Relaxed surfaces of Bi2Te2S (R-3m)

Miller indices refer to the conventional cell with roughly a = 4.3 Å, c = 30.0 Å. A slab's termination, or an adsorbate's site, needn't be the most stable one. Unless it was free, the lattice is the bulk crystal's, which may come from another functional.

A (0001) slab (2 Bi, 1 S and 2 Te atoms), relaxed in r2SCAN+rVV10:
5
Lattice="4.2556 0 0 -2.1278 3.6855 0 0 0 21.4751" pbc="T T F"
Te 0 0 7.231
Bi 2.128 1.228 9.002
S 0 2.457 10.738
Bi 0 0 12.473
Te 2.128 1.228 14.244

A (0001) slab with H added as an adsorbate (6 Bi, 1 H, 3 S and 6 Te atoms, net moment 1 μB), relaxed in r2SCAN+rVV10 with the first 9 atoms held:
16
Lattice="0 7.371 0 -6.3834 3.6855 0 0 0 21.4751" pbc="T T F"
Te 0 0 5.981
Te -2.128 3.685 5.981
Te -4.256 7.371 5.981
Bi -2.128 1.228 7.752
Bi -4.256 4.914 7.752
Bi 0 4.914 7.752
S -4.256 2.457 9.488
S 0 2.457 9.488
S -2.128 6.142 9.488
Bi -2.144 3.7 11.203
Bi -4.325 7.437 11.222
Bi -0.087 7.404 11.221
Te -0.064 4.963 12.979
Te -2.199 8.633 12.979
Te -4.501 5.055 13.22
H -5.815 5.816 14.007

A (0001) slab with H added as an adsorbate (6 Bi, 1 H, 3 S and 6 Te atoms), relaxed in r2SCAN+rVV10 with the first 9 atoms held:
16
Lattice="0 7.371 0 -6.3834 3.6855 0 0 0 21.4751" pbc="T T F"
Te 0 0 5.981
Te -2.128 3.685 5.981
Te -4.256 7.371 5.981
Bi -2.128 1.228 7.752
Bi -4.256 4.914 7.752
Bi 0 4.914 7.752
S -4.256 2.457 9.488
S 0 2.457 9.488
S -2.128 6.142 9.488
H -3.099 3.126 9.998
Bi -6.348 3.764 11.23
Bi -4.169 7.361 11.23
Bi -1.863 3.837 11.639
Te -2.05 1.227 13.049
Te -4.217 4.981 13.048
Te -5.999 8.82 13.167

A (0001) slab with H added as an adsorbate (6 Bi, 1 H, 3 S and 6 Te atoms), relaxed in r2SCAN+rVV10 with the first 9 atoms held:
16
Lattice="0 7.371 0 -6.3834 3.6855 0 0 0 21.4751" pbc="T T F"
Te 0 0 5.981
Te -2.128 3.685 5.981
Te -4.256 7.371 5.981
Bi -2.128 1.228 7.752
Bi -4.256 4.914 7.752
Bi 0 4.914 7.752
S -4.256 2.457 9.488
S 0 2.457 9.488
S -2.128 6.142 9.488
H -6.206 6.134 10.839
Bi -2.262 3.768 11.299
Bi -4.038 7.494 11.327
Bi -6.377 10.855 11.311
Te -4.29 4.944 13.042
Te -2.026 1.277 13.089
Te -6.366 8.525 13.062

A (0001) slab (6 Bi, 3 S and 6 Te atoms), relaxed in r2SCAN+rVV10 with the first 9 atoms held:
15
Lattice="0 7.371 0 -6.3834 3.6855 0 0 0 21.4751" pbc="T T F"
Te 0 0 5.981
Te -2.128 3.685 5.981
Te -4.256 7.371 5.981
Bi -2.128 1.228 7.752
Bi -4.256 4.914 7.752
Bi 0 4.914 7.752
S -4.256 2.457 9.488
S 0 2.457 9.488
S -2.128 6.142 9.488
Bi -6.38 3.689 11.221
Bi -2.124 3.689 11.231
Bi -4.252 7.374 11.23
Te -2.123 1.229 12.997
Te -4.254 4.915 12.996
Te -6.381 8.603 12.997
